Relaxed point defects in Hg2InAgS4 (I-4)

Each is one defect in a periodic cell, named by the atoms that it adds and removes. Nearby atoms may have rearranged, and its site needn't be the most stable one. Unless it was free, the lattice is the bulk crystal's, which may come from another functional.

S in place of one Ag atom (Ag5Hg12In6S25, charge +3), loosely relaxed in r2SCAN+rVV10:
48
Lattice="2.9121 -8.7364 -5.8713 2.9121 8.7364 -5.8713 8.7364 -2.9121 5.8713" pbc="T T T"
Hg 5.851 2.712 -8.96
Hg 5.574 -2.666 -8.902
S 4.466 -4.446 -7.431
S 7.09 -1.17 -7.361
S 4.289 1.526 -7.31
In 5.923 -5.779 -5.986
Hg 2.986 -3.048 -5.883
In 11.526 0.063 -5.858
In 5.622 0.121 -5.827
Hg 8.174 -2.622 -5.69
Hg 3.083 3.144 -5.706
S 4.52 -7.284 -4.597
S 12.815 -4.254 -4.568
S 10.098 -1.451 -4.505
S 7.359 -4.549 -4.421
S 4.521 -1.551 -4.407
S 4.386 4.742 -4.353
S 7.112 1.386 -3.952
Hg 2.859 -0.112 -3.25
Ag 5.862 -3.14 -2.955
Ag 5.794 -8.667 -2.923
Ag 11.547 -2.792 -2.927
Hg 8.894 -5.913 -2.778
S 5.879 2.608 -2.844
Hg 9.054 -0.285 -2.539
S 7.026 3.864 -1.731
S 4.189 -4.352 -1.507
S 1.527 -1.344 -1.513
S 4.615 1.377 -1.534
S 10.265 1.559 -1.466
S 9.97 -10.199 -1.405
S 7.197 -7.254 -1.43
S 10.289 -4.339 -1.4
S 7.32 -1.725 -1.445
Hg 6.009 -5.363 -0.223
In 2.886 -2.807 -0.076
In 8.699 2.77 -0.023
In 8.865 -2.965 0.068
Hg 6.099 -0.171 0.132
S 10.164 -7.373 1.423
S 4.257 -1.371 1.419
S 10.176 -1.364 1.428
S 7.446 -4.4 1.566
S 7.421 1.396 1.553
Hg 5.951 -2.708 2.611
Ag 8.97 -5.875 2.995
Ag 8.712 -0.192 3.137
Hg 8.691 -2.902 5.836

S in place of one Ag atom (Ag5Hg12In6S25, charge +1), loosely relaxed in r2SCAN+rVV10:
48
Lattice="2.9121 -8.7364 -5.8713 2.9121 8.7364 -5.8713 8.7364 -2.9121 5.8713" pbc="T T T"
Hg 5.86 0.009 -11.69
Hg 5.864 -3.182 -9.01
Ag 8.684 0.05 -8.745
S 7.13 -1.453 -7.508
S 4.296 1.398 -7.477
S 4.378 -4.422 -7.343
In 5.792 0.059 -6.066
Hg 2.921 -2.879 -5.868
In 11.588 0.002 -5.89
In 5.806 -5.653 -5.781
Hg 8.393 -2.552 -5.694
S 7.218 1.448 -4.658
S 4.57 -1.448 -4.487
S 4.515 4.252 -4.547
S 4.448 -7.22 -4.439
S 13.101 -4.451 -4.437
S 10.205 -1.42 -4.403
S 7.274 -4.349 -4.305
Hg 2.886 -0.113 -3.272
Ag 11.617 -3.002 -3.067
Hg 2.87 -5.793 -2.971
Hg 8.885 -5.823 -2.953
Hg 8.618 0.155 -3.032
Ag 5.923 -2.811 -2.834
S 6.052 2.651 -2.156
S 4.348 -4.268 -1.563
S 10.151 1.569 -1.563
S 7.356 -7.323 -1.547
S 1.576 -1.361 -1.5
S 10.009 -10.324 -1.401
S 10.194 -4.264 -1.431
S 7.357 -1.4 -1.408
S 4.523 1.589 -1.169
S 7.065 4.192 -1.188
Hg 5.824 -5.816 -0.16
In 2.866 -2.948 -0.101
Hg 11.632 0.057 -0.132
In 8.747 -2.875 0.007
In 8.776 2.816 0.052
Hg 5.907 -0.163 0.28
S 10.114 -7.286 1.395
S 7.349 -4.402 1.402
S 4.174 -1.53 1.495
S 10.141 -1.39 1.45
S 7.462 1.382 1.577
Hg 5.837 -2.922 2.729
Ag 8.842 -5.744 2.974
Ag 8.705 -0.203 3.171

S in place of one Ag atom (Ag5Hg12In6S25, charge +2, atomic moments summing to 0.7 μB), loosely relaxed in r2SCAN+rVV10:
48
Lattice="2.9121 -8.7364 -5.8713 2.9121 8.7364 -5.8713 8.7364 -2.9121 5.8713" pbc="T T T"
Hg 5.853 -0.034 -11.691
Hg 5.879 -3.068 -8.921
Hg 5.771 2.951 -8.817
S 7.203 -1.42 -7.464
S 4.328 1.364 -7.462
S 4.414 -4.461 -7.36
In 5.823 0.053 -6.013
In 11.593 0.016 -5.866
In 5.788 -5.675 -5.741
Hg 8.475 -2.62 -5.705
S 7.176 1.491 -4.555
S 4.445 4.34 -4.566
S 13.064 -4.461 -4.458
S 4.541 -1.478 -4.522
S 4.412 -7.23 -4.435
S 10.218 -1.414 -4.385
S 7.25 -4.337 -4.298
Hg 2.793 -0.228 -3.334
Ag 11.63 -2.998 -3.069
Hg 8.646 0.147 -3.05
Ag 5.795 -8.682 -2.944
Hg 8.779 -5.814 -2.887
Ag 5.87 -2.808 -2.869
S 5.816 2.903 -2.207
S 4.366 -4.288 -1.552
S 7.302 -7.339 -1.5
S 10.213 -4.288 -1.46
S 1.555 -1.396 -1.498
S 7.365 -1.439 -1.46
S 10.162 1.534 -1.544
S 10.034 -10.291 -1.373
S 4.563 1.63 -1.192
S 7.069 4.157 -1.178
Hg 11.658 -5.855 -0.063
Hg 5.791 -5.82 -0.102
In 2.908 -2.936 -0.099
Hg 11.671 -0.005 -0.137
In 8.771 -2.893 -0.035
In 8.788 2.716 0.096
Hg 6.02 -0.17 0.234
S 10.125 -7.277 1.408
S 7.371 -4.401 1.387
S 4.225 -1.478 1.449
S 10.134 -1.403 1.436
S 7.417 1.383 1.649
Hg 5.991 -2.778 2.645
Ag 8.812 -5.769 2.962
Ag 8.718 -0.206 3.152

S in place of one Hg atom (Ag6Hg11In6S25, charge +2), loosely relaxed in r2SCAN+rVV10:
48
Lattice="2.9121 -8.7364 -5.8713 2.9121 8.7364 -5.8713 8.7364 -2.9121 5.8713" pbc="T T T"
Hg 5.744 -2.808 -8.732
S 5.793 2.828 -8.399
S 4.394 -4.441 -7.353
S 7.345 -1.376 -7.367
S 4.57 1.656 -7.22
In 5.864 -5.824 -5.911
In 5.629 5.86 -5.904
Hg 3.001 -8.626 -5.847
Hg 8.768 -2.873 -5.805
In 5.975 -0.083 -5.813
Hg 8.961 2.59 -5.75
S 4.436 -1.471 -4.488
S 4.58 -7.307 -4.415
S 7.221 -4.373 -4.419
S 13.073 -4.32 -4.449
S 10.295 -1.384 -4.395
S 4.349 4.417 -4.384
S 7.26 1.409 -4.343
Ag 5.996 -8.826 -3.053
Hg 8.865 -5.693 -2.98
Ag 5.806 2.941 -3.008
Ag 5.597 -3.146 -2.932
Ag 11.854 -2.705 -2.903
Hg 3.003 -0.04 -2.942
Hg 8.692 5.838 -2.875
Hg 8.67 -0.174 -2.833
S 7.402 -7.336 -1.587
S 1.41 -1.489 -1.558
S 10.193 -10.141 -1.487
S 10.315 -4.206 -1.515
S 7.143 -1.665 -1.508
S 4.383 1.517 -1.51
S 10.055 1.552 -1.515
S 7.229 4.334 -1.466
S 4.11 -4.627 -1.443
In 8.719 -2.957 -0.084
In 8.789 -8.713 -0.033
Hg 11.582 -5.912 -0.025
Hg 5.862 0.049 -0.024
In 8.695 2.996 -0.001
Hg 11.286 0.285 0.242
S 4.352 -1.601 1.283
S 7.239 -4.314 1.374
S 10.13 -1.571 1.426
S 7.363 1.475 1.442
S 10.07 -7.225 1.469
Ag 8.616 -5.787 2.851
Ag 8.774 -0.031 2.896

S in place of one Hg atom (Ag6Hg11In6S25, charge +1, atomic moments summing to 0.7 μB), relaxed in r2SCAN+rVV10:
48
Lattice="2.9121 -8.7364 -5.8713 2.9121 8.7364 -5.8713 8.7364 -2.9121 5.8713" pbc="T T T"
Hg 5.763 -2.756 -8.739
S 5.775 2.796 -8.197
S 4.412 -4.414 -7.4
S 7.352 -1.336 -7.352
S 4.508 1.623 -7.036
In 5.862 -5.831 -5.969
Hg 2.992 -8.618 -5.892
In 5.649 5.871 -5.89
Hg 8.759 -2.865 -5.795
In 5.955 -0.106 -5.759
Hg 8.998 2.594 -5.752
S 4.504 -7.225 -4.501
S 13.068 -4.288 -4.456
S 4.429 -1.526 -4.459
S 7.205 -4.383 -4.447
S 10.317 -1.381 -4.417
S 4.356 4.449 -4.355
S 7.287 1.399 -4.336
Ag 5.876 -8.753 -3.119
Hg 8.843 -5.695 -2.983
Ag 11.581 2.857 -3.043
Ag 5.845 2.961 -3.018
Ag 5.585 -3.206 -2.88
Ag 11.893 -2.649 -2.867
Hg 2.984 -0.074 -2.936
Hg 8.671 5.829 -2.929
Hg 8.689 -0.186 -2.845
S 7.371 -7.35 -1.631
S 1.397 -1.531 -1.564
S 4.397 1.512 -1.558
S 10.168 -10.151 -1.54
S 10.308 -4.186 -1.548
S 7.149 -1.673 -1.507
S 10.074 1.54 -1.505
S 7.245 4.345 -1.459
S 4.132 -4.638 -1.298
In 8.784 -8.709 -0.085
Hg 11.569 -5.911 -0.069
In 8.726 -2.96 -0.08
Hg 5.861 0.06 -0.04
In 8.719 3.002 -0.004
Hg 11.324 0.274 0.252
S 4.335 -1.547 1.302
S 10.111 -7.286 1.391
S 7.279 -4.333 1.395
S 10.129 -1.577 1.434
S 7.364 1.49 1.425
Ag 8.77 -0.018 2.895

S in place of one In atom (Ag6Hg12In5S25, charge +3), loosely relaxed in r2SCAN+rVV10:
48
Lattice="2.9121 -8.7364 -5.8713 2.9121 8.7364 -5.8713 8.7364 -2.9121 5.8713" pbc="T T T"
Hg 5.81 -2.839 -8.798
Ag 8.556 -0.156 -8.695
S 4.465 -4.465 -7.354
S 7.139 -1.321 -7.07
S 4.801 1.219 -7.093
In 5.932 -5.816 -5.867
Hg 14.452 -2.902 -5.889
S 5.832 0.004 -5.867
In 11.624 0.002 -5.851
In 5.77 5.871 -5.874
Hg 8.883 -3.055 -5.723
S 4.578 -1.094 -4.756
S 7.173 1.076 -4.745
S 4.509 -7.35 -4.499
S 13.013 -4.385 -4.406
S 7.179 -4.334 -4.339
S 10.367 -1.514 -4.331
S 4.476 4.393 -4.344
Hg 3.239 -5.67 -3.23
Ag 5.679 -2.657 -3.168
Ag 6.008 2.671 -3.23
Ag 11.585 2.899 -2.993
Hg 8.715 -5.837 -2.934
Hg 8.667 5.858 -2.872
Ag 11.875 -2.84 -2.707
Hg 8.882 -0.345 -2.682
Hg 2.733 0.236 -2.552
S 4.326 -4.149 -1.56
S 7.198 4.225 -1.555
S 10.143 -10.1 -1.48
S 7.259 -7.397 -1.491
S 10.157 -4.265 -1.475
S 1.384 -1.545 -1.489
S 10.122 1.52 -1.491
S 4.492 1.567 -1.478
S 7.181 -1.579 -1.384
Hg 11.441 -6.06 -0.317
Hg 5.961 -5.61 -0.331
In 8.668 2.936 -0.016
In 8.664 -2.984 0.051
Hg 5.798 0.008 0.142
Hg 11.388 0.294 0.317
S 10.172 -1.575 1.441
S 10.131 -7.302 1.483
S 7.213 -4.379 1.486
S 4.217 -1.459 1.513
S 7.356 1.483 1.503
Ag 8.79 -0.048 2.901

S in place of one In atom (Ag6Hg12In5S25, charge +1), relaxed in r2SCAN+rVV10:
48
Lattice="2.9121 -8.7364 -5.8713 2.9121 8.7364 -5.8713 8.7364 -2.9121 5.8713" pbc="T T T"
Hg 6.001 -2.719 -8.774
Hg 5.653 2.723 -8.729
S 4.533 -4.373 -7.385
S 7.44 -1.285 -7.406
S 4.193 1.279 -7.417
Hg 8.619 -2.963 -6.062
Hg 3.021 2.891 -5.975
Hg 14.53 -2.887 -5.853
In 5.813 5.81 -5.867
In 5.842 -5.769 -5.809
S 5.79 -0.049 -5.465
S 10.153 -1.416 -4.545
S 4.401 -7.21 -4.436
S 13.06 -4.428 -4.442
S 7.263 -4.338 -4.382
S 7.043 1.122 -4.39
S 4.397 4.377 -4.438
S 4.57 -1.177 -4.305
Ag 11.533 -2.924 -3.153
Ag 5.897 -8.714 -3.12
Ag 5.821 2.861 -3.043
Hg 8.777 -5.783 -2.897
Ag 5.79 -2.911 -2.941
Ag 11.651 2.858 -2.936
Hg 8.851 -0.24 -2.762
Hg 8.705 5.844 -2.8
Hg 2.764 0.201 -2.696
S 4.24 -4.329 -1.555
S 10.175 -10.078 -1.451
S 7.285 -7.332 -1.491
S 1.446 -1.535 -1.451
S 10.136 1.491 -1.478
S 7.287 4.21 -1.497
S 10.207 -4.254 -1.422
S 7.284 -1.608 -1.362
S 4.4 1.567 -1.381
Hg 5.953 -5.596 -0.257
Hg 11.582 -5.998 -0.236
In 8.735 -8.679 0.023
Hg 5.863 0.014 0.04
In 8.733 2.876 0
In 8.745 -2.967 0.131
S 4.37 -1.542 1.421
S 10.199 -7.272 1.451
S 7.275 -4.394 1.522
S 10.172 -1.458 1.458
S 7.347 1.482 1.508
Ag 8.812 0.031 2.959

S in place of one In atom (Ag6Hg12In5S25, charge +2, atomic moments summing to 0.7 μB), relaxed in r2SCAN+rVV10:
48
Lattice="2.9121 -8.7364 -5.8713 2.9121 8.7364 -5.8713 8.7364 -2.9121 5.8713" pbc="T T T"
Hg 5.982 -2.75 -8.775
Hg 5.704 2.736 -8.702
S 4.524 -4.389 -7.395
S 4.27 1.243 -7.361
S 7.405 -1.305 -7.334
Hg 8.714 -2.976 -5.998
Hg 2.999 2.898 -5.969
In 5.803 5.83 -5.871
In 5.855 -5.764 -5.823
S 5.818 -0.04 -5.498
S 4.399 -7.198 -4.452
S 10.186 -1.417 -4.466
S 13.086 -4.419 -4.442
S 7.264 -4.337 -4.383
S 4.573 -1.165 -4.415
S 7.039 1.125 -4.436
S 4.408 4.379 -4.441
Ag 5.781 -8.737 -3.071
Ag 11.593 -2.919 -3.1
Ag 5.824 2.849 -3.055
Ag 5.782 -2.869 -3.018
Ag 11.639 2.865 -2.967
Hg 8.779 -5.809 -2.918
Hg 8.71 5.855 -2.809
Hg 8.809 -0.25 -2.708
Hg 2.751 0.215 -2.672
S 4.25 -4.276 -1.575
S 7.269 -7.339 -1.491
S 1.433 -1.538 -1.472
S 10.151 1.486 -1.49
S 7.295 4.205 -1.507
S 10.162 -10.07 -1.449
S 10.2 -4.273 -1.425
S 4.412 1.559 -1.39
S 7.232 -1.618 -1.347
Hg 11.516 -6.079 -0.267
Hg 6.028 -5.5 -0.335
Hg 11.627 -11.61 -0.006
In 8.719 -8.681 0.027
In 8.748 2.875 0.006
In 8.756 -2.956 0.12
Hg 5.828 0.008 0.085
S 10.189 -1.459 1.449
S 10.19 -7.307 1.48
S 7.276 -4.366 1.517
S 4.303 -1.514 1.476
S 7.358 1.471 1.5
Ag 8.806 0.004 2.947

Ag in place of one S atom (Ag7Hg12In6S23, charge +1), loosely relaxed in r2SCAN+rVV10:
48
Lattice="2.9121 -8.7364 -5.8713 2.9121 8.7364 -5.8713 8.7364 -2.9121 5.8713" pbc="T T T"
Hg 5.892 -0.009 -11.652
Hg 5.77 -2.96 -8.924
Hg 5.741 2.79 -8.804
Ag 8.727 0.008 -8.474
S 4.353 1.302 -7.353
S 4.403 -4.457 -7.333
S 7.094 -1.478 -7.341
Hg 8.617 -3.019 -6.038
Hg 3.101 -2.814 -5.902
In 5.785 -5.872 -5.844
In 5.992 0.3 -5.721
Ag 8.607 0.495 -5.411
S 10.21 -1.369 -4.562
S 4.466 -1.264 -4.455
S 4.425 4.322 -4.498
S 7.2 -4.403 -4.419
S 12.987 -4.386 -4.442
S 4.486 -7.321 -4.32
Ag 5.746 -2.875 -3.076
Hg 8.834 -5.739 -3.031
Ag 11.521 -2.919 -3.005
Hg 2.834 -0.065 -2.955
Hg 8.845 -0.213 -2.632
Ag 5.536 3.188 -2.644
S 4.253 -4.251 -1.555
S 4.287 1.455 -1.459
S 10.214 1.51 -1.48
S 7.368 4.309 -1.497
S 10.234 -10.205 -1.444
S 7.419 -7.259 -1.393
S 10.168 -4.315 -1.419
S 7.2 -1.605 -1.421
S 1.427 -1.537 -1.449
Hg 5.75 -5.538 -0.09
In 8.934 -8.694 -0.021
In 8.712 -2.955 0.044
In 2.898 -2.881 0.007
Hg 11.656 -0.117 -0.032
Hg 5.752 0 0.045
In 8.734 2.872 -0.024
S 10.288 -7.255 1.423
S 7.341 1.437 1.431
S 7.311 -4.385 1.515
S 10.094 -1.478 1.454
S 4.226 -1.433 1.512
Ag 8.804 -5.889 2.873
Hg 5.815 -2.816 2.893
Ag 8.725 -0.004 2.966

Ag in place of one S atom (Ag7Hg12In6S23, charge +3), loosely relaxed in r2SCAN+rVV10:
48
Lattice="2.9121 -8.7364 -5.8713 2.9121 8.7364 -5.8713 8.7364 -2.9121 5.8713" pbc="T T T"
Hg 5.662 -3.194 -9.147
S 7.073 -1.509 -7.46
S 4.295 1.517 -7.404
S 4.417 -4.32 -7.26
In 5.255 -0.391 -6.317
Ag 8.673 -0.22 -6.117
In 5.785 -5.842 -5.875
Hg 8.596 -3.237 -5.936
Hg 2.898 2.882 -5.75
S 4.396 -7.285 -4.456
S 12.979 -4.358 -4.36
S 10.176 -1.377 -4.447
S 4.555 4.296 -4.441
S 7.098 -4.374 -4.334
S 4.351 -1.397 -4.341
Hg 8.847 -5.677 -3.065
Ag 5.797 -8.714 -3.034
Hg 3.023 -5.86 -2.969
Ag 11.539 -2.912 -2.897
Ag 5.757 -2.846 -2.871
Hg 2.809 0.075 -2.893
Hg 9.127 -0.262 -2.467
Ag 5.631 3.289 -2.482
S 4.334 1.518 -1.454
S 7.466 4.46 -1.455
S 10.235 -10.099 -1.391
S 7.383 -7.32 -1.435
S 4.312 -4.316 -1.438
S 10.132 -4.306 -1.37
S 1.49 -1.498 -1.415
S 7.286 -1.526 -1.407
S 10.257 1.605 -1.368
Hg 6.196 -5.432 -0.314
In 2.936 -2.864 0.021
Hg 5.835 0.075 -0.001
In 8.702 2.924 0.032
Hg 11.608 5.747 0.022
In 8.881 -8.691 0.088
Hg 11.572 -5.857 0.084
In 8.734 -2.89 0.106
S 4.323 -1.416 1.436
S 10.073 -1.395 1.531
S 7.344 1.472 1.486
S 10.166 -7.276 1.593
S 7.346 -4.314 1.575
Hg 5.906 -2.662 2.881
Ag 8.774 -5.778 2.976
Ag 8.752 0.116 3.067

Ag in place of one S atom (Ag7Hg12In6S23, charge -1), relaxed in r2SCAN+rVV10:
48
Lattice="2.9121 -8.7364 -5.8713 2.9121 8.7364 -5.8713 8.7364 -2.9121 5.8713" pbc="T T T"
Hg 6.018 -3.2 -8.768
Hg 5.71 3.1 -8.73
S 4.273 1.349 -7.542
S 7.317 -1.503 -7.416
S 4.41 -4.534 -7.334
Hg 8.198 1.937 -6.34
In 5.972 0.177 -6.136
Hg 3.078 -2.823 -5.926
In 11.684 -0.049 -5.856
Hg 2.997 -8.764 -5.812
In 5.803 -5.876 -5.776
Hg 8.797 -2.614 -5.634
S 4.668 -1.312 -4.555
S 7.252 -4.354 -4.454
S 4.55 4.178 -4.545
Ag 6.299 2.407 -4.422
S 4.374 -7.229 -4.294
S 13.236 -4.466 -4.266
S 10.121 -1.042 -4.234
Ag 11.497 -2.895 -3.261
Hg 2.97 -0.116 -3.101
Ag 5.887 -8.745 -2.962
Hg 8.859 -5.723 -3.038
Ag 5.952 -2.802 -2.879
Hg 7.978 0.91 -2.931
Ag 6.016 2.771 -1.746
S 7.497 -7.352 -1.566
S 4.467 -4.297 -1.514
S 10.266 -4.273 -1.495
S 1.53 -1.533 -1.48
S 7.518 -1.453 -1.488
S 10.208 1.549 -1.478
S 10.17 -10.259 -1.421
S 4.215 1.278 -1.271
S 7.499 4.545 -1.15
Hg 11.512 -0.124 -0.163
In 2.991 -2.96 -0.067
In 8.682 -3.043 -0.008
Hg 5.932 -0.287 0.059
In 8.917 2.906 0.107
S 7.214 -4.601 1.204
S 10.205 -7.208 1.326
S 10.113 -1.567 1.446
S 7.384 1.444 1.427
S 4.34 -1.612 1.525
Hg 6.026 -3.162 2.812
Ag 8.724 -5.765 2.862
Ag 8.685 -0.097 2.948

Ag in place of one S atom (Ag7Hg12In6S23, charge -3), loosely relaxed in r2SCAN+rVV10:
48
Lattice="2.9121 -8.7364 -5.8713 2.9121 8.7364 -5.8713 8.7364 -2.9121 5.8713" pbc="T T T"
Hg 5.914 -0.041 -11.664
Hg 5.787 -3.1 -8.921
Ag 8.749 -0.091 -8.682
Hg 5.827 2.957 -8.669
S 4.339 -4.543 -7.355
S 7.153 -1.614 -7.448
S 4.433 1.264 -7.419
In 5.802 -5.852 -5.85
Hg 3.006 -2.897 -5.862
Hg 8.803 -2.69 -5.795
In 6.067 0.14 -5.799
Ag 8.64 0.564 -5.252
Hg 7.723 3.185 -4.919
S 4.384 4.293 -4.616
S 7.26 -4.378 -4.487
S 4.467 -1.381 -4.502
S 13.036 -4.429 -4.448
S 4.462 -7.282 -4.338
S 10.287 -1.199 -4.347
Ag 11.564 -2.921 -3.015
Ag 5.988 -2.719 -2.989
Hg 8.567 -5.842 -2.865
Hg 3.004 -0.038 -2.911
Ag 11.682 2.757 -2.875
Hg 7.342 0.91 -2.759
Ag 5.707 3.209 -2.801
S 4.425 -4.175 -1.643
S 10.045 1.406 -1.568
S 10.308 -10.239 -1.521
S 10.233 -4.4 -1.513
S 1.505 -1.535 -1.456
S 7.332 -7.415 -1.356
S 7.572 -1.596 -1.437
S 4.367 1.501 -1.387
S 7.377 4.473 -1.356
Hg 11.591 -0.086 -0.32
In 8.909 -8.829 -0.089
In 2.996 -2.958 -0.073
In 8.763 2.855 -0.069
In 8.887 -3.001 0.049
Hg 5.964 -0.22 -0.041
S 10.227 -7.356 1.396
S 7.538 -4.458 1.428
S 10.282 -1.485 1.438
S 7.262 1.533 1.411
S 4.34 -1.523 1.463
Ag 8.7 -0.011 2.736
Hg 5.99 -3.062 2.793

Ag in place of one S atom (Ag7Hg12In6S23, charge +2, atomic moments summing to 0.6 μB), loosely relaxed in r2SCAN+rVV10:
48
Lattice="2.9121 -8.7364 -5.8713 2.9121 8.7364 -5.8713 8.7364 -2.9121 5.8713" pbc="T T T"
Hg 5.866 -0.025 -11.69
Hg 5.702 -2.984 -8.969
Hg 5.766 2.75 -8.863
Ag 8.702 -0.048 -8.617
S 4.298 1.333 -7.381
S 4.417 -4.411 -7.293
S 7.146 -1.525 -7.333
Hg 8.629 -3.157 -5.987
Hg 3.003 -2.846 -5.874
In 5.762 0.043 -5.854
Hg 2.947 2.857 -5.864
In 5.802 -5.859 -5.837
Ag 8.457 0.384 -5.684
S 10.135 -1.347 -4.59
S 4.442 4.365 -4.46
S 4.477 -7.329 -4.363
S 7.165 -4.395 -4.355
S 12.971 -4.34 -4.417
S 4.412 -1.366 -4.359
Hg 8.862 -5.73 -3.041
Ag 11.456 -2.865 -3.027
Ag 5.703 -2.937 -2.918
Hg 2.823 0.01 -2.92
Hg 8.969 -0.254 -2.613
Ag 5.543 3.233 -2.602
S 4.224 -4.359 -1.482
S 10.225 1.535 -1.462
S 7.413 4.326 -1.503
S 10.229 -10.161 -1.427
S 7.383 -7.292 -1.435
S 10.166 -4.3 -1.413
S 7.238 -1.573 -1.434
S 1.461 -1.524 -1.437
S 4.314 1.48 -1.444
Hg 6.028 -5.436 -0.229
In 8.902 -8.679 0.001
In 2.922 -2.868 0.019
Hg 5.81 0.028 0.024
In 8.743 2.883 0
In 8.75 -2.901 0.056
S 10.244 -7.265 1.472
S 7.368 -4.333 1.541
S 4.281 -1.42 1.477
S 10.12 -1.426 1.47
S 7.364 1.444 1.46
Ag 8.809 -5.853 2.917
Hg 5.841 -2.77 2.895
Ag 8.756 0.025 3.012

Ag in place of one S atom (Ag7Hg12In6S23, charge -2, atomic moments summing to 0.7 μB), relaxed in r2SCAN+rVV10:
48
Lattice="2.9121 -8.7364 -5.8713 2.9121 8.7364 -5.8713 8.7364 -2.9121 5.8713" pbc="T T T"
Hg 5.924 -0.031 -11.652
Hg 5.795 -3.11 -8.905
Hg 5.839 2.952 -8.731
Ag 8.77 -0.024 -8.634
S 7.183 -1.606 -7.468
S 4.42 1.295 -7.427
S 4.341 -4.517 -7.339
In 5.842 -5.846 -5.88
Hg 3.01 -2.842 -5.876
In 6.052 0.127 -5.885
Hg 8.798 -2.79 -5.839
Ag 8.651 0.41 -5.342
Hg 7.76 2.984 -5.113
S 7.233 -4.371 -4.455
S 4.517 -1.379 -4.479
S 4.448 4.274 -4.547
S 4.497 -7.267 -4.351
S 13.057 -4.397 -4.397
S 10.282 -1.251 -4.39
Ag 11.54 -2.93 -2.98
Hg 2.99 -0.034 -2.959
Ag 11.631 2.858 -2.982
Ag 5.863 3.001 -2.958
Hg 8.618 -5.839 -2.895
Ag 5.885 -2.837 -2.918
Hg 7.723 0.983 -2.704
S 10.322 -10.223 -1.502
S 10.164 -4.354 -1.467
S 4.405 -4.276 -1.454
S 1.482 -1.52 -1.49
S 7.436 -1.49 -1.49
S 4.393 1.517 -1.463
S 10.177 1.475 -1.469
S 7.354 4.389 -1.387
S 7.359 -7.357 -1.317
Hg 11.614 -0.128 -0.198
In 8.929 -8.801 -0.067
In 8.71 -2.968 0
In 2.931 -2.893 -0.038
Hg 5.878 -0.141 -0.005
In 8.795 2.892 -0.011
S 10.24 -7.302 1.414
S 7.312 -4.449 1.367
S 10.181 -1.541 1.42
S 7.284 1.525 1.422
S 4.307 -1.492 1.489
Ag 8.725 -0.004 2.769
Hg 5.938 -2.986 2.881

Ag in place of one In atom (Ag7Hg12In5S24, charge -2), relaxed in r2SCAN+rVV10:
48
Lattice="2.9121 -8.7364 -5.8713 2.9121 8.7364 -5.8713 8.7364 -2.9121 5.8713" pbc="T T T"
Hg 5.814 0.011 -11.67
Hg 5.931 -2.895 -8.738
Hg 5.707 2.905 -8.709
S 7.278 -1.357 -7.373
S 4.361 1.345 -7.364
S 4.373 -4.411 -7.338
Hg 8.68 -2.829 -5.986
Hg 2.991 2.833 -5.954
In 5.798 -5.812 -5.883
In 11.61 -0.012 -5.884
In 5.829 5.798 -5.873
Hg 2.967 -2.864 -5.766
Ag 5.827 0.003 -5.85
Hg 8.676 2.884 -5.762
S 7.257 -4.403 -4.459
S 4.402 -7.207 -4.399
S 13.055 -4.427 -4.389
S 4.451 -1.466 -4.384
S 10.223 -1.447 -4.432
S 7.204 1.464 -4.386
S 4.418 4.367 -4.436
Ag 5.834 -8.745 -2.985
Hg 2.924 -0.122 -2.997
Hg 8.73 0.112 -3.007
Hg 8.713 -5.816 -2.912
Ag 5.855 -2.935 -2.947
Ag 11.622 -2.919 -2.949
Ag 5.816 2.907 -2.911
Ag 11.659 2.895 -2.938
Hg 8.74 5.785 -2.934
S 7.275 -7.329 -1.458
S 4.361 -4.32 -1.459
S 7.345 -1.503 -1.486
S 4.291 1.496 -1.466
S 10.16 -10.15 -1.45
S 10.169 -4.332 -1.446
S 1.45 -1.514 -1.406
S 10.187 1.51 -1.421
S 7.321 4.298 -1.432
Hg 5.832 0.005 -0.068
In 8.772 -2.875 -0.011
In 8.756 2.902 0.014
S 10.115 -7.319 1.411
S 7.378 -4.32 1.436
S 4.351 -1.495 1.422
S 7.316 1.477 1.444
S 10.154 -1.467 1.471
Ag 8.728 0.002 2.938

Ag in place of one In atom (Ag7Hg12In5S24, charge -1, atomic moments summing to 0.8 μB), relaxed in r2SCAN+rVV10:
48
Lattice="2.9121 -8.7364 -5.8713 2.9121 8.7364 -5.8713 8.7364 -2.9121 5.8713" pbc="T T T"
Hg 5.821 0.017 -11.684
Hg 5.907 -2.884 -8.734
Hg 5.722 2.886 -8.723
S 7.275 -1.322 -7.378
S 4.362 1.304 -7.375
S 4.374 -4.407 -7.339
Hg 8.678 -2.832 -5.962
In 5.804 -5.808 -5.887
Ag 5.833 0.004 -5.86
In 11.627 0 -5.887
Hg 2.987 2.819 -5.939
In 5.823 5.8 -5.872
Hg 2.972 -2.864 -5.765
Hg 8.694 2.892 -5.786
S 7.248 -4.387 -4.455
S 4.412 -7.211 -4.405
S 13.054 -4.428 -4.404
S 4.447 -1.445 -4.381
S 10.218 -1.431 -4.428
S 7.219 1.456 -4.392
S 4.41 4.365 -4.42
Ag 5.847 -8.742 -2.999
Ag 11.611 -2.919 -2.986
Hg 2.917 -0.109 -2.96
Hg 8.729 0.1 -2.969
Hg 8.717 -5.808 -2.911
Ag 5.839 -2.931 -2.944
Ag 5.83 2.903 -2.939
Hg 8.746 5.792 -2.933
S 7.277 -7.328 -1.455
S 4.345 -4.329 -1.456
S 7.333 -1.508 -1.481
S 4.307 1.506 -1.47
S 10.161 -10.149 -1.449
S 10.179 -4.332 -1.445
S 1.444 -1.524 -1.41
S 10.202 1.502 -1.416
S 7.301 4.301 -1.437
Hg 5.828 0.006 -0.059
In 8.77 -2.885 -0.012
In 8.743 2.892 0.016
S 10.13 -7.323 1.43
S 7.367 -4.323 1.441
S 4.341 -1.498 1.43
S 10.161 -1.476 1.472
S 7.311 1.47 1.452
Ag 8.74 -5.839 2.921
Ag 8.735 -0.001 2.936
